Relaxed structures: Fm-3m Al(100) on P63/mmc SrCuAs(10-10)

9 cells of Al(100) on 2 of SrCuAs(10-10), with [01-1] along [1-210]; the film is strained by +0.9% and +0.5% in the plane and −0.6% along its normal. The learned potential PET-MAD placed the film on the substrate, for up to three pairs of terminations. DFT then relaxed up to 6 Å on each side of the interface, with the rest of the substrate held and the rest of the film rigid, and the same atoms of each slab alone.

The strained slab of Fm-3m Al(100) alone (Al54), relaxed in r2SCAN+rVV10:
54
Lattice="8.484 0 0 0 8.5123 0 0 0 24" pbc="T T F"
Al 0.737 0.726 7.116
Al 3.565 0.726 7.116
Al 6.393 0.726 7.116
Al 0.737 3.563 7.116
Al 3.565 3.563 7.116
Al 6.393 3.563 7.116
Al 0.737 6.401 7.116
Al 3.565 6.401 7.116
Al 6.393 6.401 7.116
Al 2.151 2.145 9.057
Al 4.979 2.145 9.057
Al 7.807 2.145 9.057
Al 2.151 4.982 9.057
Al 4.979 4.982 9.057
Al 7.807 4.982 9.057
Al 2.151 7.819 9.057
Al 4.979 7.819 9.057
Al 7.807 7.819 9.057
Al 0.737 0.726 10.966
Al 3.565 0.726 10.966
Al 6.393 0.726 10.966
Al 0.737 3.563 10.966
Al 3.565 3.563 10.966
Al 6.393 3.563 10.966
Al 0.737 6.401 10.966
Al 3.565 6.401 10.966
Al 6.393 6.401 10.966
Al 2.152 2.145 13.005
Al 4.98 2.145 13.005
Al 7.808 2.145 13.005
Al 2.152 4.983 13.005
Al 4.98 4.983 13.005
Al 7.808 4.983 13.005
Al 2.152 7.82 13.005
Al 4.98 7.82 13.005
Al 7.808 7.82 13.005
Al 0.736 0.725 15.007
Al 3.563 0.725 15.007
Al 6.391 0.725 15.007
Al 0.736 3.563 15.007
Al 3.563 3.563 15.007
Al 6.391 3.563 15.007
Al 0.736 6.4 15.007
Al 3.563 6.4 15.007
Al 6.391 6.4 15.007
Al 2.149 2.142 17.026
Al 4.977 2.142 17.026
Al 7.805 2.142 17.026
Al 2.149 4.979 17.026
Al 4.977 4.979 17.026
Al 7.805 4.979 17.026
Al 2.149 7.817 17.026
Al 4.977 7.817 17.026
Al 7.805 7.817 17.026
